Relaxed structures: amorphous Si50Na23P21Al6 oxide

A learned potential made each cell by melting and quenching, and DFT then relaxed it at 0 K.

A cell of the glass, with its volume free (Al2Na8O63P8Si18), relaxed in r2SCAN+rVV10:
99
Lattice="11.2924 0 0 0 11.2924 0 0 0 11.2924" pbc="T T T"
O 5.966 4.329 0.122
O 10.006 9.173 0.226
Si 11.143 6.31 0.429
P 8.95 8.11 0.365
Si 10.927 3.464 0.47
Si 2.585 7.084 0.483
O 3.199 8.579 0.704
O 4.325 2.553 0.806
O 5.961 9.445 0.751
O 9.184 0.397 0.918
O 9.654 6.834 0.929
O 1.031 7.268 0.957
O 0.077 4.867 1.138
O 6.106 6.934 1.116
Si 5.413 10.897 1.246
P 5.511 3.554 1.267
O 3.293 6.072 1.525
P 6.483 8.248 1.624
O 8.042 8.518 1.64
O 10.316 2.657 1.715
O 6.623 2.705 1.912
O 3.951 10.773 1.893
Si 2.953 9.501 2.002
O 1.438 10.017 2.145
Si 9.743 1.209 2.157
O 6.43 0.202 2.313
O 4.869 4.251 2.491
Si 3.778 5.435 2.892
O 10.955 0.518 2.996
Si 6.922 1.551 3.091
O 5.999 8.582 3.075
O 8.553 1.496 3.233
O 3.362 8.673 3.342
Si 0.715 10.695 3.409
O 2.587 4.776 3.73
Na 9.871 5.388 3.931
O 4.629 6.44 3.854
O 0.052 7.073 3.917
Si 4.706 8.042 3.98
O 11.203 9.588 4.278
O 1.95 11.272 4.314
O 8.342 7.027 4.354
O 6.33 1.778 4.517
O 2.616 2.347 4.481
P 11.274 8.151 4.901
Si 2.585 3.909 5.126
P 2.473 1.058 5.319
Na 5.909 3.915 5.298
O 4.922 8.617 5.457
P 8.46 7.803 5.61
Na 6.401 10.802 5.613
Na 8.371 2.026 5.681
O 1.088 4.048 5.784
O 8.088 4.265 5.914
O 1.195 8.175 5.866
O 10.046 8.161 5.865
O 7.751 9.074 5.857
O 3.667 0.606 6.046
O 3.813 4.165 6.06
O 1.229 1.389 6.206
O 10.369 5.476 6.544
Si 8.762 5.291 6.901
O 8.198 6.856 6.873
Si 0.366 4.645 7.108
P 4.653 8.621 7.058
O 3.181 9.156 7.13
O 7.589 0.524 7.334
O 10.239 0.844 7.337
Si 1.588 8.956 7.273
O 0.874 10.385 7.266
Si 0.532 0.639 7.476
O 4.775 7.24 7.579
O 5.516 9.711 7.607
Na 5.235 0.776 7.801
O 1.469 5.472 7.924
Na 3.794 5.267 7.987
O 10.939 3.57 8.14
Si 8.848 0.74 8.259
Na 7.641 9.221 8.332
O 8.653 4.851 8.502
O 1.14 8.184 8.559
O 1.253 1.262 8.787
O 8.792 2.222 8.95
Si 9.576 3.613 9.052
Al 1.272 6.613 9.216
O 9.108 10.91 9.407
O 4.547 2.241 9.511
O 11.142 6.229 10.132
O 2.671 6.528 10.282
Si 1.257 1.246 10.404
Na 7.079 5.884 10.374
O 8.111 7.874 10.46
O 9.811 3.804 10.643
P 4.237 1.622 10.8
O 0.318 0.084 10.908
O 2.827 0.999 10.91
Al 9.967 10.83 10.923
O 0.867 2.69 11.043
O 5.252 0.479 11.154

A cell of the glass, with its volume free (Al2Na9O63P7Si19), relaxed in r2SCAN+rVV10:
100
Lattice="11.4582 0 0 0 11.4582 0 0 0 11.4582" pbc="T T T"
O 4.789 3.793 0.125
O 0.745 11.15 0.186
Si 8.005 9.475 0.284
O 9.101 3.412 0.528
O 4.317 10.541 0.531
O 6.935 10.653 0.545
Si 5.378 2.337 0.578
O 10.35 5.746 0.562
O 7.318 8.045 0.633
Si 8.369 1.943 0.739
Si 3.661 4.771 0.804
O 9.428 9.521 1.069
O 6.856 2.399 1.191
O 4.242 6.195 1.243
Si 9.311 4.793 1.324
O 7.903 5.594 1.505
Si 1.119 0.199 1.61
O 1.629 1.783 1.623
O 4.329 1.788 1.693
Si 7.472 7.079 1.949
O 8.973 1.15 2.028
O 3.002 3.998 2.073
Al 3.876 10.297 2.205
Si 2.935 2.399 2.296
O 2.235 10.793 2.412
O 4.085 8.614 2.454
Si 4.529 7.11 2.565
Si 9.663 9 2.589
O 11.339 0.185 2.703
O 9.781 4.28 2.791
O 6.131 7.012 2.827
O 8.644 7.773 2.858
O 11.174 8.448 2.899
Si 9.804 0.367 3.154
O 9.278 10.289 3.474
O 4.626 11.167 3.603
O 3.685 6.384 3.77
O 3.076 1.989 3.874
O 0.044 5.879 3.861
Si 0.219 7.461 4.113
Si 10.21 4.926 4.173
Na 1.109 10.271 4.264
Si 4.369 1.096 4.356
O 1.755 7.885 4.395
O 9.729 1.036 4.612
O 5.654 2.074 4.736
O 9.029 5.879 4.787
P 3.006 7.034 5.051
O 10.56 3.773 5.246
O 10.708 7.859 5.364
O 3.925 8.032 5.646
Na 5.011 9.905 5.614
Si 9.317 7.131 5.773
O 2.431 5.951 5.879
O 8.152 8.254 5.868
Si 10.214 0.339 6.031
O 4.142 0.87 6.006
Na 2.529 3.788 6.034
O 0.195 11.168 6.03
P 5.291 2.073 6.34
O 8.966 10.813 6.504
Si 10.432 3.201 6.742
O 4.584 3.318 6.728
Si 8.214 9.482 6.948
O 10.062 1.667 7.018
O 6.395 1.538 7.157
O 9.651 6.397 7.209
Na 2.309 11.343 7.277
O 0.469 3.484 7.359
O 6.716 9.905 7.431
O 9.245 3.98 7.565
O 7.31 5.576 7.824
O 4.238 10.011 7.822
Na 5.024 6.155 7.854
P 8.747 5.416 8.02
O 9.113 8.746 8.106
O 1.712 1.594 8.506
P 5.477 9.491 8.46
P 1.028 2.875 8.751
O 5.663 8.085 8.839
Na 7.321 0.707 8.926
O 2.146 3.988 9.025
O 3.152 6.273 9.168
O 10.78 10.254 9.236
P 9.783 9.185 9.432
O 9.268 5.485 9.465
O 0.7 5.926 9.74
O 5.835 10.461 9.673
O 11.384 2.938 9.752
Na 9.203 3.165 9.769
P 2.133 5.402 9.752
O 10.382 7.963 10.12
O 8.492 9.635 10.195
Na 10.859 0.753 10.319
Al 10.574 6.235 10.39
Na 1.243 9.497 10.379
O 8.56 1.254 10.778
O 5.461 1.202 10.868
O 2.415 5.015 11.24
Si 5.564 11.048 11.17

A cell of the glass, with its volume free (Al2Na8O63P8Si18), relaxed in r2SCAN+rVV10:
99
Lattice="11.2046 0 0 0 11.2046 0 0 0 11.2046" pbc="T T T"
O 2.657 7.109 0.386
O 6.964 2.999 0.492
O 5.99 7.182 0.568
P 8.934 5.76 0.658
O 0.729 8.705 0.655
Si 10.473 8.145 0.81
Si 8.508 2.853 0.894
Si 2.361 8.657 0.857
O 9.293 4.282 0.964
O 10.262 6.533 1.026
O 4.909 1.514 1.09
O 9.925 11.079 1.246
O 7.969 6.152 1.824
P 6.52 6.891 1.908
Na 2.186 0.615 2.098
O 6.471 10.951 2.05
O 9.961 8.839 2.234
O 2.81 9.113 2.282
P 5.529 0.822 2.377
O 8.657 2.206 2.375
O 5.704 5.713 2.615
P 10.211 10.37 2.599
O 6.706 7.959 2.93
Na 4.874 9.167 3.142
O 0.373 10.689 3.066
O 4.32 0.352 3.223
O 6.173 2.017 3.191
O 2.607 2.53 3.389
O 9.101 10.653 3.58
Si 7.71 2.355 3.685
Na 1.146 8.707 3.903
O 7.794 3.944 4.035
Si 5.155 5.676 4.144
O 4.218 4.352 4.159
Na 8.463 8.296 4.287
P 3.335 3.13 4.518
O 4.298 6.978 4.511
O 8.781 6.153 4.716
O 1.598 6.702 4.8
Al 4.104 0.46 5.004
O 8.126 1.537 4.97
P 7.882 5.06 5.113
O 6.38 5.486 5.24
Al 8.764 11.166 5.226
O 4.259 2.171 5.291
Si 2.956 7.031 5.498
O 10.415 8.725 5.474
O 5.301 10.55 5.547
O 2.31 3.653 5.59
Na 10.802 6.488 5.718
O 2.631 11.121 5.749
O 7.635 9.978 5.832
O 2.979 8.546 6.094
Na 0.861 1.284 6.415
O 8.415 4.34 6.392
O 10.028 11.188 6.427
P 6.279 9.939 6.57
O 3.336 5.922 6.665
Si 10.571 9.644 6.746
Si 2.46 9.89 6.803
Si 2.604 4.525 6.953
O 5.929 8.631 7.132
O 0.912 9.836 7.227
O 1.124 4.727 7.552
O 6.369 11.05 7.734
O 3.543 3.618 7.907
P 8.486 4.888 8.001
O 7.514 5.986 8
O 10 5.489 8.115
O 9.794 9.068 8.087
Na 9.368 1.673 8.178
O 3.261 10.175 8.189
O 0.413 1.836 8.458
O 8.422 3.618 8.751
Si 0.232 5.145 8.85
O 3.389 7.71 9.179
Si 6.387 10.653 9.336
Si 3.588 3.641 9.529
O 1.03 6.42 9.516
Na 6.549 7.255 9.521
Si 3.663 9.293 9.482
Si 9.326 9.572 9.526
O 7.739 9.828 9.593
Si 0.874 2.454 9.819
O 5.221 9.64 9.771
O 10.075 10.984 9.835
O 0.193 3.97 9.96
O 3.345 5.174 9.967
O 2.462 2.658 10.111
O 4.98 3.082 10.084
Si 2.585 6.589 10.065
O 6.359 0.842 10.154
O 8.428 6.026 10.526
O 9.606 8.559 10.743
O 2.867 9.66 10.844
O 9.161 1.882 11.005
Si 5.811 2.094 11.015
Si 10.274 0.727 11.117
O 0.491 1.478 11.138

A cell of the glass, with its volume free (Al3Na8O62P7Si18), relaxed in r2SCAN+rVV10:
98
Lattice="11.0231 0 0 0 11.0231 0 0 0 11.0231" pbc="T T T"
Si 5.341 8.526 0.032
O 10.889 10.408 0.003
O 7.698 5.679 0.112
Si 4.407 0.28 0.326
O 7.203 2.67 0.333
Al 6.699 4.351 0.476
O 3.1 3.578 0.643
O 5.416 10.076 0.574
O 9.036 1.062 0.768
O 2.884 10.822 0.768
O 1.053 5.777 0.977
O 5.046 7.443 1.204
O 4.691 1.57 1.275
O 0.585 8.293 1.331
P 8.245 2.264 1.469
Si 10.893 9.739 1.483
O 9.151 3.429 1.698
Si 3.59 2.622 1.838
Si 1.226 6.966 2.036
O 6.191 4.412 2.149
O 9.424 9.611 2.156
Si 2.321 0.131 2.3
O 2.745 7.352 2.395
O 0.786 10.704 2.406
O 2.372 1.764 2.488
Si 4.342 7.32 2.645
O 7.571 1.72 2.687
O 4.109 3.49 3.129
P 5.335 4.484 3.368
O 4.623 5.885 3.417
O 0.512 6.401 3.367
O 3.215 10.461 3.4
O 7.656 6.228 3.622
O 4.89 8.469 3.594
Na 8.425 3.95 3.775
Si 9.42 9.551 3.781
O 10.754 8.696 4.126
O 8.175 8.614 4.356
Si 4.257 9.73 4.463
O 9.514 10.93 4.535
Na 7.131 0.832 4.694
O 5.966 4.173 4.664
P 8.144 7.089 4.691
Si 0.023 7.206 4.663
Na 2.409 2.817 4.895
O 5.313 10.682 5.074
O 9.581 6.671 5.175
O 0.61 4.207 5.398
O 3.25 8.888 5.463
O 0.324 1.759 5.648
Al 10.696 0.143 5.847
O 9.29 3.274 5.843
O 1.12 7.346 5.827
O 7.297 6.961 6.005
P 10.774 3.161 6.059
Na 5.062 5.695 6.088
O 0.966 10.043 6.175
Si 1.892 8.757 6.323
O 3.475 4.013 6.65
Na 1.435 5.341 7.154
O 9.605 11.002 7.172
Na 8.147 4.658 7.299
O 4.16 1.72 7.449
O 5.374 7.841 7.412
Si 6.96 7.692 7.466
O 0.118 3.241 7.616
P 4.311 3.306 7.681
O 7.896 8.978 7.703
O 5.744 3.71 7.769
O 2.389 8.31 7.813
O 10.115 6.36 7.86
O 4.045 10.361 7.86
O 6.295 0.526 8.168
Al 4.058 8.648 8.201
Si 9.123 9.928 8.202
P 4.834 0.543 8.287
O 7.328 6.527 8.549
O 10.415 8.836 8.49
P 10.321 7.336 8.939
Na 7.254 2.26 9.083
Si 10.414 3.238 9.112
O 3.567 3.381 9.063
O 8.91 3.625 9.063
O 8.814 10.729 9.577
O 0.634 7.027 9.711
O 4.394 0.809 9.802
O 10.675 1.728 9.762
O 0.386 4.316 9.885
O 4.176 8.497 9.939
O 2.731 5.579 10.025
Na 1.73 9.209 9.977
Si 7.703 6.857 10.119
O 9.262 7.403 10.069
Si 3.742 4.341 10.369
Si 1.154 5.596 10.418
Si 9.848 0.559 10.506
O 6.8 8.156 10.468
O 5.252 4.7 10.592

A cell of the glass, with its volume free (Al2Na8O63P8Si18), relaxed in r2SCAN+rVV10:
99
Lattice="11.1058 0 0 0 11.1058 0 0 0 11.1058" pbc="T T T"
O 6.102 3.299 0.134
O 7.83 10.371 0.102
Na 5.952 0.653 0.303
O 4.035 9.993 0.324
O 4.099 5.064 0.448
O 8.455 4.26 0.466
Si 2.49 4.836 0.461
Si 0.492 9.352 0.514
O 1.482 10.638 0.654
P 9.1 10.933 0.654
O 2.216 3.308 0.871
O 10.08 9.715 0.986
O 3.647 1.148 1.175
Si 5.295 4.262 1.19
Si 7.881 5.676 1.152
Si 2.978 10.791 1.25
O 3.616 7.685 1.346
O 1.84 5.783 1.608
O 0.997 8.234 1.555
O 9.044 0.783 1.773
O 6.383 5.267 1.826
Si 3.139 2.499 1.908
Si 2.212 7.292 2.039
O 8.8 6.328 2.224
O 4.506 3.319 2.276
Na 9.492 2.885 2.44
Na 8.555 8.55 2.549
O 2.963 10.261 2.784
O 2.223 2.028 3.109
O 0.237 3.538 3.63
O 2.357 7.484 3.636
O 6.931 9.686 3.684
O 7.852 3.788 4.007
Na 10.542 5.75 3.987
P 1.139 2.484 4.202
O 0.355 1.146 4.347
Si 3.439 10.321 4.31
Na 6.528 5.752 4.353
O 9.554 8.223 4.452
O 4.177 5.973 4.59
O 4.631 9.225 4.573
O 4.089 0.649 4.684
O 6.232 2.01 4.69
O 8.653 1.516 4.759
P 2.812 6.525 4.846
P 7.657 2.652 4.941
P 6.16 9.431 4.908
O 1.702 5.591 5.134
O 1.968 2.75 5.417
O 2.256 10.073 5.393
Al 10.145 0.974 5.482
Si 5.359 1.003 5.614
Na 3.703 4.017 5.698
P 9.999 8.853 5.717
O 6.56 8.247 5.767
O 10.116 10.374 5.767
O 6.144 10.693 5.914
O 2.901 7.61 6.019
O 0.348 8.302 5.982
Si 1.839 8.797 6.312
O 7.623 3.013 6.434
O 7.775 5.869 6.517
O 10.688 2.052 6.739
Na 1.776 1.096 6.914
O 4.894 1.764 6.949
O 9.154 8.436 6.931
Al 7.667 7.515 6.957
O 5.829 4.554 7.109
Si 7.661 4.448 7.325
O 9.379 4.331 7.484
Si 10.554 3.302 7.732
O 0.833 4.123 7.94
O 3.307 5.085 7.89
O 1.888 9.256 7.865
O 8.784 0.588 8.302
Si 4.841 4.69 8.354
O 1.263 6.788 8.373
P 4.522 1.663 8.537
Si 1.807 5.253 8.527
O 3.11 1.232 8.629
O 7.051 7.768 8.562
Na 7.128 10.2 8.906
O 4.646 3.178 8.997
O 7.445 4.17 8.994
Si 1.64 8.198 9.084
O 5.583 0.84 9.19
O 10.27 2.512 9.207
P 9.267 1.363 9.449
O 5.367 5.832 9.378
Si 6.409 7.008 9.816
O 3.012 8.026 9.921
O 1.87 5.098 10.135
O 0.512 8.775 10.103
O 8.096 1.99 10.287
O 9.979 0.47 10.538
Si 7.531 3.513 10.451
O 5.55 8.125 10.623
O 7.503 6.511 10.893
Si 4.064 8.413 11.081

A cell of the glass, with its volume free (Al2Na9O61P7Si18), relaxed in r2SCAN+rVV10:
97
Lattice="11.2345 0 0 0 11.2345 0 0 0 11.2345" pbc="T T T"
Si 8.432 0.501 0.222
O 3.719 2.34 0.288
O 6.088 3.21 0.301
Na 3.245 0.137 0.412
O 1.796 8.93 0.414
O 5.585 6.996 0.644
O 9.934 0.761 0.807
O 4.15 4.74 0.777
O 1.122 1.415 0.877
P 4.662 3.229 1.024
O 7.343 0.478 1.4
O 10.318 8.292 1.504
P 0.034 0.742 1.626
Al 0.709 8.858 1.83
O 7.663 7.592 1.903
Si 6.062 7.555 2.071
O 0.365 10.569 2.07
Si 9.014 8.332 2.433
O 4.828 3.002 2.469
O 5.362 8.934 2.45
O 3.708 11.067 2.509
O 8.511 9.83 2.835
Na 2.787 1.865 2.883
Si 7.58 11.154 2.913
O 10.933 1.531 2.951
O 1.599 7.958 3.019
O 5.533 6.435 3.177
Si 4.786 10.246 3.284
O 6.172 11.055 3.648
O 8.431 1.054 3.673
O 9.457 7.502 3.744
Si 9.923 1.164 4.216
O 2.512 5.692 4.287
Si 1.795 7.149 4.381
O 0.518 4.064 4.572
P 5.956 5.95 4.588
Na 5.186 2.482 4.668
O 5.955 4.516 4.801
O 9.293 4.974 4.782
O 7.32 6.657 4.802
O 4.312 9.779 4.78
O 2.907 3.009 4.899
Si 8.926 6.542 4.899
O 10.41 11.034 4.909
Si 2.064 4.316 5.097
O 0.358 6.935 5.124
O 1.729 10.435 5.118
O 9.878 2.393 5.264
Si 10.381 3.934 5.379
O 2.606 7.99 5.547
O 5.122 6.766 5.652
Si 3 9.572 5.669
Si 0.339 10.621 5.981
O 9.353 7.197 6.318
Si 10.931 7.54 6.475
Na 2.532 1.426 6.58
O 11.21 9.127 6.645
O 1.884 4.785 6.701
O 6.762 8.661 6.672
O 4.963 1.604 6.781
O 7.813 10.993 6.841
O 10.578 4.182 6.975
Si 5.841 7.348 7.021
O 0.519 0.467 7.106
O 3.207 9.984 7.224
Na 9.576 1.241 7.451
Na 2.727 6.781 7.574
P 7.138 9.916 7.565
Si 0.591 4.949 7.728
O 6.667 6.111 7.692
O 0.266 6.606 7.671
O 5.157 3.903 7.773
P 4.716 2.375 8.022
O 4.667 7.807 8.001
Al 4.33 9.468 8.442
O 5.877 10.271 8.366
O 3.325 2.324 8.561
Si 6.076 4.933 8.63
O 8.094 9.195 8.616
Na 0.676 10.072 8.76
O 9.846 11.021 9.088
O 5.733 1.926 9.184
O 0.826 4.633 9.24
O 1.784 8.085 9.277
O 7.242 4.053 9.358
P 9.221 9.766 9.593
O 5.089 5.596 9.725
O 10.135 8.639 9.868
Na 11.147 6.696 10.008
O 3.71 9.394 10.132
Si 6.779 2.698 10.156
Na 1.923 2.944 10.245
O 8.029 1.717 10.456
P 2.601 8.352 10.493
O 8.353 10.217 10.849
O 3.195 6.985 10.976
Si 4.531 6.051 11.153
